Relaxed structures: Fm-3m Ar(110) on Pm-3m ScF3(110)

4 cells of Ar(110) on 3 of ScF3(110), with [1-10] along [1-11]; the film is strained by −4.6% and −4.6% in the plane and +7.0% along its normal. The learned potential PET-MAD placed the film on the substrate, for up to three pairs of terminations. DFT then relaxed up to 6 Å on each side of the interface, with the rest of the substrate held and the rest of the film rigid, and the same atoms of each slab alone.

The interface (Ar40F63Sc21), relaxed in r2SCAN+rVV10:
124
Lattice="4.0316 5.7015 0 -8.0631 5.7015 0 0 0 56" pbc="T T F"
F 0 0.717 7.14
F -4.032 6.419 7.14
F 0 6.419 7.14
Sc 0.005 0.013 8.828
Sc -4.026 5.714 8.828
Sc 0.005 5.714 8.828
F -6.043 5.467 8.857
F -2.011 5.467 8.857
F 2.02 5.467 8.857
F -4.032 4.084 10.059
F -0.001 4.084 10.059
F -4.032 9.786 10.059
F 0.001 1.382 10.233
F -4.03 7.084 10.233
F 0.001 7.084 10.233
Sc -4.029 2.854 11.619
F -2.013 2.85 11.644
Sc 0.003 2.854 11.619
F -6.045 8.552 11.644
Sc -4.029 8.555 11.619
F -2.013 8.552 11.644
F 0 1.425 13.035
F -4.032 4.276 13.035
F 0 4.276 13.035
F -4.032 7.127 13.035
F 0 7.127 13.035
F -4.032 9.978 13.035
Sc 0 0 14.461
F -6.047 5.702 14.461
Sc -4.032 5.702 14.461
F -2.016 5.702 14.461
Sc 0 5.702 14.461
F 2.016 5.702 14.461
F 0 1.425 15.886
F -4.032 4.276 15.886
F 0 4.276 15.886
F -4.032 7.127 15.886
F 0 7.127 15.886
F -4.032 9.978 15.886
Sc -4.032 2.851 17.311
F -2.016 2.851 17.311
Sc 0 2.851 17.311
F 2.016 2.851 17.311
Sc -4.032 8.552 17.311
F -2.016 8.552 17.311
F 0 1.425 18.737
F -4.032 4.276 18.737
F 0 4.276 18.737
F -4.032 7.127 18.737
F 0 7.127 18.737
F -4.032 9.978 18.737
Sc 0 0 20.162
F -6.047 5.702 20.162
Sc -4.032 5.702 20.162
F -2.016 5.702 20.162
Sc 0 5.702 20.162
F 2.016 5.702 20.162
F 0 1.425 21.588
F -4.032 4.276 21.588
F 0 4.276 21.588
F -4.032 7.127 21.588
F 0 7.127 21.588
F -4.032 9.978 21.588
F -2.015 2.845 22.971
Sc -4.032 2.852 23.002
Sc 0.001 2.852 23.005
F 2.017 2.854 22.964
Sc -4.031 8.549 23.001
F -2.016 8.565 22.961
F 0.017 1.522 24.498
F -4.025 4.151 24.523
F 0 4.155 24.522
F -4.019 7.208 24.488
F -0.027 7.218 24.491
F -4.035 9.842 24.526
F -6.047 5.68 25.598
F -2.014 5.669 25.635
F 2.017 5.701 25.574
Sc -4.031 5.698 25.794
Sc 0.004 5.708 25.791
Sc -4.031 11.395 25.781
F 4.016 5.704 27.599
F -4.05 5.768 27.612
F 0.037 5.821 27.606
Ar 0.731 3.983 30.307
Ar -6.327 4.735 30.275
Ar -1.315 1.147 30.399
Ar -4.332 7.602 30.377
Ar -2.821 4.372 31.231
Ar -0.795 7.2 31.256
Ar -6.837 7.223 32.984
Ar -4.819 10.077 32.987
Ar -5.351 4.048 33.947
Ar -2.264 1.865 33.983
Ar -0.246 4.711 33.971
Ar -3.344 6.908 33.977
Ar -2.801 4.399 36.509
Ar -6.833 7.25 36.509
Ar -0.786 7.25 36.509
Ar -4.817 10.101 36.509
Ar -1.793 1.548 38.467
Ar -5.825 4.399 38.467
Ar 0.222 4.399 38.467
Ar -3.809 7.25 38.467
Ar -2.801 4.399 40.424
Ar -6.833 7.25 40.424
Ar -0.786 7.25 40.424
Ar -4.817 10.101 40.424
Ar -1.793 1.548 42.382
Ar -5.825 4.399 42.382
Ar 0.222 4.399 42.382
Ar -3.809 7.25 42.382
Ar -2.814 4.389 44.544
Ar -6.845 7.24 44.544
Ar -0.798 7.24 44.544
Ar -4.83 10.091 44.544
Ar -1.811 1.556 46.607
Ar -5.842 4.407 46.607
Ar 0.205 4.407 46.607
Ar -3.827 7.258 46.607
Ar -2.818 4.412 48.686
Ar -6.85 7.263 48.686
Ar -0.802 7.263 48.686
Ar -4.834 10.114 48.686

The strained slab of Fm-3m Ar(110) alone (Ar40), relaxed in r2SCAN+rVV10:
40
Lattice="4.0316 5.7015 0 -8.0631 5.7015 0 0 0 32" pbc="T T F"
Ar -1.239 1.186 6.747
Ar 0.777 4.038 6.745
Ar -6.312 4.77 6.753
Ar -4.296 7.617 6.752
Ar -2.783 4.362 7.684
Ar -0.769 7.215 7.684
Ar -6.794 7.263 9.492
Ar -4.776 10.112 9.494
Ar -2.269 1.904 10.415
Ar -5.288 4.044 10.399
Ar -0.255 4.757 10.418
Ar -3.274 6.896 10.396
Ar -2.778 4.417 13.078
Ar -6.81 7.268 13.078
Ar -0.763 7.268 13.078
Ar -4.794 10.119 13.078
Ar -1.771 1.567 15.036
Ar -5.802 4.417 15.036
Ar 0.245 4.417 15.036
Ar -3.786 7.268 15.036
Ar -2.778 4.417 16.993
Ar -6.81 7.268 16.993
Ar -0.763 7.268 16.993
Ar -4.794 10.119 16.993
Ar -1.771 1.567 18.951
Ar -5.802 4.417 18.951
Ar 0.245 4.417 18.951
Ar -3.786 7.268 18.951
Ar -2.791 4.407 21.113
Ar -6.822 7.258 21.113
Ar -0.775 7.258 21.113
Ar -4.807 10.109 21.113
Ar -1.788 1.574 23.176
Ar -5.819 4.425 23.176
Ar 0.228 4.425 23.176
Ar -3.804 7.276 23.176
Ar -2.795 4.431 25.255
Ar -6.827 7.281 25.255
Ar -0.779 7.281 25.255
Ar -4.811 10.132 25.255
